Relaxed crystal structures

Cr2MnGaC (P4/mmm), relaxed in r2SCAN:
{"group": "P4/mmm", "cell": {"a": 3.991, "c": 3.989}, "sites": [["Ga", "1a", 0, 0, 0], ["Cr", "2e", 0, 0.5, 0.5], ["Mn", "1c", 0.5, 0.5, 0], ["C", "1d", 0.5, 0.5, 0.5]]}
